Relaxed crystal structures

Sr3Sb2Te2S4 (R-3m), relaxed in r2SCAN:
{"group": "R-3m", "cell": {"a": 4.238, "c": 62.383}, "sites": [["Sr", "3a", 0, 0, 0], ["Sr", "6c", 0, 0, 0.277], ["Sb", "6c", 0, 0, 0.4449], ["Te", "6c", 0, 0, 0.1944], ["S", "6c", 0, 0, 0.0839], ["S", "6c", 0, 0, 0.3615]]}

Sr(N3)Cl (P21/m), relaxed in r2SCAN:
{"group": "P2_1/m", "cell": {"a": 5.411, "b": 4.236, "c": 7.556, "beta": 101.09}, "sites": [["Sr", "2e", 0.1841, 0.25, 0.2643], ["N", "2e", 0.1305, 0.25, 0.8808], ["N", "2e", 0.3436, 0.25, 0.8658], ["N", "2e", 0.5543, 0.25, 0.8527], ["Cl", "2e", 0.7385, 0.25, 0.4481]]}

SrBrCl (Pnma), relaxed in r2SCAN:
{"group": "Pnma", "cell": {"a": 7.901, "b": 4.593, "c": 9.145}, "sites": [["Sr", "4c", 0.2674, 0.25, 0.1228], ["Cl", "4c", 0.1441, 0.25, 0.4326], ["Br", "4c", 0.0269, 0.25, 0.8312]]}

SrBrCl (F-43m), relaxed in r2SCAN:
{"group": "F-43m", "cell": {"a": 7.21}, "sites": [["Sr", "4a", 0, 0, 0], ["Cl", "4c", 0.25, 0.25, 0.25], ["Br", "4d", 0.75, 0.75, 0.75]]}

Sr4SiN4 (P-1), relaxed in r2SCAN:
{"group": "P-1", "cell": {"a": 6.443, "b": 6.537, "c": 8.57, "alpha": 74.12, "beta": 83.08, "gamma": 63.84}, "sites": [["Sr", "2i", 0.1812, 0.3983, 0.3639], ["Sr", "2i", 0.2342, 0.9288, 0.1305], ["Sr", "2i", 0.2882, 0.7711, 0.5463], ["Sr", "2i", 0.271, 0.4812, 0.9409], ["Si", "2i", 0.2393, 0.1387, 0.7525], ["N", "2i", 0.0403, 0.2703, 0.9037], ["N", "2i", 0.0438, 0.1621, 0.6106], ["N", "2i", 0.3701, 0.334, 0.6605], ["N", "2i", 0.4457, 0.8406, 0.8336]]}
